Relaxed structures from a DFT study of S at the Σ5 (310)[001] symmetric tilt grain boundary in bcc Mo

They can include metastable forms and reference structures, such as a clean host or a free molecule. Learned potentials proposed many of the starting structures, and made any amorphous part.

A slab (Mo130S), relaxed in r2SCAN with the first 15 atoms held:
131
Lattice="7.8769 4.9818 0 -7.8769 4.9818 0 0 0 37.72" pbc="T T F"
Mo -1.161 1.522 17.173
Mo 1.989 1.522 17.173
Mo -2.737 6.504 17.173
Mo 0.414 6.504 17.173
Mo 3.565 6.504 17.173
Mo -4.721 4.457 18.357
Mo -1.57 4.457 18.357
Mo 1.581 4.457 18.357
Mo 4.732 4.457 18.357
Mo 0.005 9.439 18.357
Mo -1.973 1.498 19.564
Mo 1.178 1.498 19.564
Mo -3.548 6.48 19.564
Mo -0.397 6.48 19.564
Mo 2.754 6.48 19.564
Mo -2.823 3.403 6.494
Mo 0.328 3.403 6.494
Mo 3.478 3.402 6.494
Mo -1.248 8.384 6.494
Mo 1.903 8.384 6.494
Mo -1.251 1.567 7.283
Mo 1.9 1.567 7.282
Mo -2.826 6.548 7.283
Mo 0.324 6.548 7.283
Mo 3.475 6.548 7.282
Mo -4.403 4.501 8.246
Mo -1.252 4.501 8.246
Mo 1.898 4.501 8.246
Mo 5.049 4.501 8.246
Mo 0.323 9.483 8.246
Mo -2.825 2.494 9.29
Mo 0.326 2.495 9.29
Mo 3.477 2.494 9.29
Mo -1.249 7.476 9.29
Mo 1.901 7.476 9.29
Mo -5.977 5.483 10.257
Mo -2.826 5.483 10.257
Mo 0.325 5.483 10.257
Mo 3.476 5.483 10.257
Mo 6.626 5.483 10.257
Mo -4.399 3.502 11.271
Mo -1.248 3.502 11.271
Mo 1.903 3.502 11.271
Mo 5.053 3.502 11.271
Mo 0.327 8.484 11.271
Mo 0.321 1.512 12.265
Mo -4.405 6.494 12.265
Mo -1.255 6.494 12.265
Mo 1.896 6.494 12.265
Mo 5.047 6.494 12.265
Mo -5.981 4.503 13.258
Mo -2.83 4.503 13.258
Mo 0.32 4.503 13.258
Mo 3.471 4.503 13.258
Mo 6.622 4.503 13.258
Mo -1.252 2.518 14.249
Mo 1.899 2.518 14.249
Mo -2.828 7.499 14.249
Mo 0.323 7.499 14.249
Mo 3.474 7.5 14.249
Mo 0.328 0.509 15.247
Mo -4.398 5.491 15.247
Mo -1.247 5.491 15.247
Mo 1.903 5.491 15.248
Mo 5.054 5.491 15.247
Mo -2.84 3.519 16.25
Mo 0.311 3.519 16.25
Mo 3.461 3.519 16.25
Mo -1.265 8.501 16.25
Mo 1.886 8.501 16.25
Mo -3.456 3.497 20.47
Mo -0.305 3.496 20.468
Mo 2.846 3.495 20.468
Mo -1.88 8.479 20.47
Mo 1.271 8.477 20.468
Mo -0.319 0.486 21.475
Mo -5.046 5.467 21.475
Mo -1.894 5.466 21.473
Mo 1.256 5.466 21.476
Mo 4.407 5.466 21.473
Mo -1.887 2.498 22.482
Mo 1.263 2.499 22.488
Mo -3.464 7.48 22.481
Mo -0.312 7.48 22.484
Mo 2.837 7.48 22.484
Mo -6.61 4.484 23.461
Mo -3.46 4.485 23.464
Mo -0.306 4.484 23.46
Mo 2.84 4.484 23.46
Mo 5.994 4.485 23.464
Mo -0.307 1.495 24.463
Mo -5.037 6.477 24.463
Mo -1.884 6.473 24.454
Mo 1.266 6.479 24.463
Mo 4.417 6.474 24.454
Mo -5.042 3.496 25.46
Mo -1.89 3.49 25.458
Mo 1.259 3.499 25.474
Mo 4.409 3.49 25.457
Mo -0.317 8.478 25.46
Mo -6.618 5.483 26.462
Mo -3.469 5.486 26.455
Mo -0.318 5.48 26.452
Mo 2.837 5.48 26.453
Mo 5.987 5.486 26.455
Mo -3.46 2.482 27.442
Mo -1.889 7.464 27.442
Mo -0.314 2.497 27.472
Mo 2.842 2.497 27.471
Mo 1.264 7.475 27.461
Mo -5.026 4.471 28.441
Mo -1.896 4.466 28.413
Mo 4.425 4.466 28.412
Mo -0.321 9.452 28.44
Mo 1.264 4.488 28.478
Mo 1.263 1.476 29.436
Mo -1.894 1.495 29.466
Mo -3.458 6.478 29.467
Mo -0.32 6.478 29.454
Mo 2.846 6.478 29.455
Mo -3.456 3.526 30.424
Mo -1.902 8.505 30.424
Mo -0.334 3.541 30.495
Mo 2.853 3.541 30.495
Mo 1.26 8.459 30.453
Mo -0.301 0.482 31.226
Mo -1.89 5.338 31.237
Mo 4.418 5.337 31.235
Mo -5.051 5.464 31.228
Mo 1.263 5.754 31.249
S 1.261 2.309 31.992

A slab (Mo130S), relaxed in r2SCAN with the first 15 atoms held:
131
Lattice="7.8769 4.9818 0 -7.8769 4.9818 0 0 0 37.72" pbc="T T F"
Mo -1.161 1.522 17.173
Mo 1.989 1.522 17.173
Mo -2.737 6.504 17.173
Mo 0.414 6.504 17.173
Mo 3.565 6.504 17.173
Mo -4.721 4.457 18.357
Mo -1.57 4.457 18.357
Mo 1.581 4.457 18.357
Mo 4.732 4.457 18.357
Mo 0.005 9.439 18.357
Mo -1.973 1.498 19.564
Mo 1.178 1.498 19.564
Mo -3.548 6.48 19.564
Mo -0.397 6.48 19.564
Mo 2.754 6.48 19.564
S 1.9 2.413 4.925
Mo 0.305 3.421 6.416
Mo 3.494 3.422 6.418
Mo -2.791 3.463 6.51
Mo -1.293 8.445 6.51
Mo 1.897 8.376 6.48
Mo 1.894 1.509 7.251
Mo -1.246 1.598 7.313
Mo 0.316 6.542 7.289
Mo 3.472 6.541 7.29
Mo -2.843 6.578 7.313
Mo -4.411 4.499 8.24
Mo 1.892 4.514 8.236
Mo 0.322 9.481 8.239
Mo -1.28 4.538 8.271
Mo 5.067 4.539 8.271
Mo -2.83 2.508 9.292
Mo 0.322 2.507 9.265
Mo 3.471 2.507 9.265
Mo -1.255 7.489 9.291
Mo 1.896 7.478 9.286
Mo -5.981 5.494 10.247
Mo -2.828 5.49 10.267
Mo 0.32 5.491 10.259
Mo 3.472 5.492 10.26
Mo 6.62 5.49 10.266
Mo -4.407 3.511 11.272
Mo -1.254 3.509 11.276
Mo 1.898 3.507 11.262
Mo 5.05 3.509 11.276
Mo 0.326 8.493 11.272
Mo 0.319 1.521 12.259
Mo -4.411 6.502 12.26
Mo -1.258 6.501 12.265
Mo 1.892 6.5 12.261
Mo 5.042 6.501 12.266
Mo -5.984 4.507 13.256
Mo -2.834 4.507 13.258
Mo 0.319 4.508 13.257
Mo 3.466 4.508 13.257
Mo 6.619 4.507 13.258
Mo -1.253 2.52 14.249
Mo 1.896 2.519 14.246
Mo -2.832 7.502 14.249
Mo 0.32 7.504 14.251
Mo 3.472 7.504 14.251
Mo 0.327 0.513 15.247
Mo -4.401 5.495 15.248
Mo -1.25 5.494 15.247
Mo 1.901 5.493 15.245
Mo 5.052 5.494 15.246
Mo -2.842 3.52 16.249
Mo 0.309 3.521 16.248
Mo 3.459 3.522 16.248
Mo -1.267 8.502 16.249
Mo 1.884 8.502 16.246
Mo -3.454 3.495 20.467
Mo -0.303 3.495 20.468
Mo 2.848 3.495 20.467
Mo -1.878 8.477 20.467
Mo 1.273 8.477 20.467
Mo -0.316 0.483 21.474
Mo -5.042 5.465 21.474
Mo -1.891 5.465 21.474
Mo 1.259 5.465 21.475
Mo 4.41 5.465 21.475
Mo -1.884 2.498 22.485
Mo 1.267 2.498 22.485
Mo -3.459 7.479 22.485
Mo -0.308 7.48 22.485
Mo 2.843 7.479 22.485
Mo -6.604 4.484 23.462
Mo -3.454 4.484 23.462
Mo -0.303 4.484 23.462
Mo 2.848 4.484 23.462
Mo 5.999 4.484 23.462
Mo -0.303 1.494 24.46
Mo -5.029 6.476 24.46
Mo -1.878 6.476 24.46
Mo 1.273 6.476 24.46
Mo 4.424 6.476 24.46
Mo -5.035 3.493 25.463
Mo -1.884 3.493 25.463
Mo 1.267 3.493 25.463
Mo 4.417 3.493 25.463
Mo -0.309 8.474 25.463
Mo -6.609 5.479 26.452
Mo -3.458 5.479 26.452
Mo -0.307 5.479 26.452
Mo 2.844 5.479 26.452
Mo 5.994 5.479 26.452
Mo -3.452 2.48 27.462
Mo -0.301 2.48 27.462
Mo 2.849 2.48 27.462
Mo -1.877 7.462 27.462
Mo 1.274 7.462 27.462
Mo -5.027 4.476 28.431
Mo -1.876 4.476 28.431
Mo 1.275 4.476 28.431
Mo 4.426 4.476 28.431
Mo -0.3 9.458 28.431
Mo -1.876 1.502 29.476
Mo 1.275 1.502 29.476
Mo -3.451 6.483 29.476
Mo -0.3 6.484 29.476
Mo 2.85 6.483 29.476
Mo -3.455 3.55 30.438
Mo -0.305 3.55 30.438
Mo 2.846 3.55 30.438
Mo -1.88 8.531 30.438
Mo 1.271 8.531 30.438
Mo -0.3 0.405 31.228
Mo -5.026 5.387 31.228
Mo -1.875 5.387 31.228
Mo 1.276 5.387 31.228
Mo 4.426 5.387 31.228
